Relaxed structures: V2Pd

In V2Pd, every V atom was replaced by Ti or Nb. Each began in the structure of V2Pd, and the atoms and the lattice relaxed within its symmetry.

V2Pd (P4/nmm), relaxed in vdW-DF-cx (VASP):
{"group": "P4/nmm", "origin": 2, "cell": {"a": 2.962, "c": 9.273}, "sites": [["Pd", "2c", 0.25, 0.25, 0.6036], ["V", "2c", 0.25, 0.25, 0.2362], ["V", "2c", 0.25, 0.25, 0.9227]]}

V2Pd (P4/nmm), relaxed in r2SCAN+D3(BJ)-ATM+SOC (our DFT code):
{"group": "P4/nmm", "origin": 2, "cell": {"a": 2.971, "c": 9.304}, "sites": [["Pd", "2c", 0.25, 0.25, 0.6042], ["V", "2c", 0.25, 0.25, 0.2368], ["V", "2c", 0.25, 0.25, 0.9226]]}

Ti2Pd (P4/nmm), relaxed in r2SCAN (our DFT code):
{"group": "P4/nmm", "origin": 2, "cell": {"a": 3.192, "c": 9.569}, "sites": [["Pd", "2c", 0.25, 0.25, 0.592], ["Ti", "2c", 0.25, 0.25, 0.2711], ["Ti", "2c", 0.25, 0.25, 0.9114]]}

Ti2Pd (P4/nmm), relaxed in PBEsol (our DFT code):
{"group": "P4/nmm", "origin": 2, "cell": {"a": 3.195, "c": 9.261}, "sites": [["Pd", "2c", 0.25, 0.25, 0.5918], ["Ti", "2c", 0.25, 0.25, 0.2685], ["Ti", "2c", 0.25, 0.25, 0.915]]}

Ti2Pd (P4/nmm), relaxed in vdW-DF-cx (VASP):
{"group": "P4/nmm", "origin": 2, "cell": {"a": 3.194, "c": 9.295}, "sites": [["Pd", "2c", 0.25, 0.25, 0.5917], ["Ti", "2c", 0.25, 0.25, 0.268], ["Ti", "2c", 0.25, 0.25, 0.9145]]}

Ti2Pd (P4/nmm), relaxed in r2SCAN+D3(BJ)-ATM+SOC (our DFT code):
{"group": "P4/nmm", "origin": 2, "cell": {"a": 3.182, "c": 9.525}, "sites": [["Pd", "2c", 0.25, 0.25, 0.5918], ["Ti", "2c", 0.25, 0.25, 0.2707], ["Ti", "2c", 0.25, 0.25, 0.9117]]}

Ti2Pd (P4/nmm), relaxed in MS-B86bl (VASP):
{"group": "P4/nmm", "origin": 2, "cell": {"a": 3.211, "c": 9.523}, "sites": [["Pd", "2c", 0.25, 0.25, 0.5906], ["Ti", "2c", 0.25, 0.25, 0.2739], ["Ti", "2c", 0.25, 0.25, 0.9113]]}

Ti2Pd (P4/nmm), relaxed in HSE06 (our DFT code):
{"group": "P4/nmm", "origin": 2, "cell": {"a": 3.146, "c": 9.856}, "sites": [["Pd", "2c", 0.25, 0.25, 0.5927], ["Ti", "2c", 0.25, 0.25, 0.2731], ["Ti", "2c", 0.25, 0.25, 0.9083]]}

Nb2Pd (P4/nmm), relaxed in vdW-DF-cx (VASP):
{"group": "P4/nmm", "origin": 2, "cell": {"a": 3.284, "c": 9.261}, "sites": [["Nb", "2c", 0.25, 0.25, 0.2661], ["Nb", "2c", 0.25, 0.25, 0.9156], ["Pd", "2c", 0.25, 0.25, 0.5843]]}

Nb2Pd (P4/nmm), relaxed in r2SCAN+D3(BJ)-ATM+SOC (our DFT code):
{"group": "P4/nmm", "origin": 2, "cell": {"a": 3.294, "c": 9.318}, "sites": [["Nb", "2c", 0.25, 0.25, 0.2663], ["Nb", "2c", 0.25, 0.25, 0.9155], ["Pd", "2c", 0.25, 0.25, 0.5849]]}

Nb2Pd (P4/nmm), relaxed in MS-B86bl (VASP):
{"group": "P4/nmm", "origin": 2, "cell": {"a": 3.298, "c": 9.3}, "sites": [["Nb", "2c", 0.25, 0.25, 0.267], ["Nb", "2c", 0.25, 0.25, 0.9157], ["Pd", "2c", 0.25, 0.25, 0.585]]}

Nb2Pd (P4/nmm), held on the lattice of V2Pd, relaxed in r2SCAN (our DFT code):
{"group": "P4/nmm", "origin": 2, "cell": {"a": 2.98, "c": 9.327}, "sites": [["Nb", "2c", 0.25, 0.25, 0.2597], ["Nb", "2c", 0.25, 0.25, 0.9172], ["Pd", "2c", 0.25, 0.25, 0.5838]]}

Nb2Pd (P4/nmm), held on the lattice of V2Pd, relaxed in PBEsol (our DFT code):
{"group": "P4/nmm", "origin": 2, "cell": {"a": 2.958, "c": 9.264}, "sites": [["Nb", "2c", 0.25, 0.25, 0.2592], ["Nb", "2c", 0.25, 0.25, 0.9175], ["Pd", "2c", 0.25, 0.25, 0.5838]]}

Nb2Pd (P4/nmm), held on the lattice of V2Pd, relaxed in vdW-DF-cx (VASP):
{"group": "P4/nmm", "origin": 2, "cell": {"a": 2.962, "c": 9.271}, "sites": [["Nb", "2c", 0.25, 0.25, 0.2592], ["Nb", "2c", 0.25, 0.25, 0.9174], ["Pd", "2c", 0.25, 0.25, 0.5836]]}

Nb2Pd (P4/nmm), held on the lattice of V2Pd, relaxed in r2SCAN+D3(BJ)-ATM+SOC (our DFT code):
{"group": "P4/nmm", "origin": 2, "cell": {"a": 2.971, "c": 9.302}, "sites": [["Nb", "2c", 0.25, 0.25, 0.2595], ["Nb", "2c", 0.25, 0.25, 0.9173], ["Pd", "2c", 0.25, 0.25, 0.5838]]}

Nb2Pd (P4/nmm), held on the lattice of V2Pd, relaxed in MS-B86bl (VASP):
{"group": "P4/nmm", "origin": 2, "cell": {"a": 3.013, "c": 9.173}, "sites": [["Nb", "2c", 0.25, 0.25, 0.2615], ["Nb", "2c", 0.25, 0.25, 0.9165], ["Pd", "2c", 0.25, 0.25, 0.5836]]}

Nb2Pd (P4/nmm), held on the lattice of V2Pd, relaxed in HSE06 (our DFT code):
{"group": "P4/nmm", "origin": 2, "cell": {"a": 2.956, "c": 9.375}, "sites": [["Nb", "2c", 0.25, 0.25, 0.2587], ["Nb", "2c", 0.25, 0.25, 0.9173], ["Pd", "2c", 0.25, 0.25, 0.5848]]}
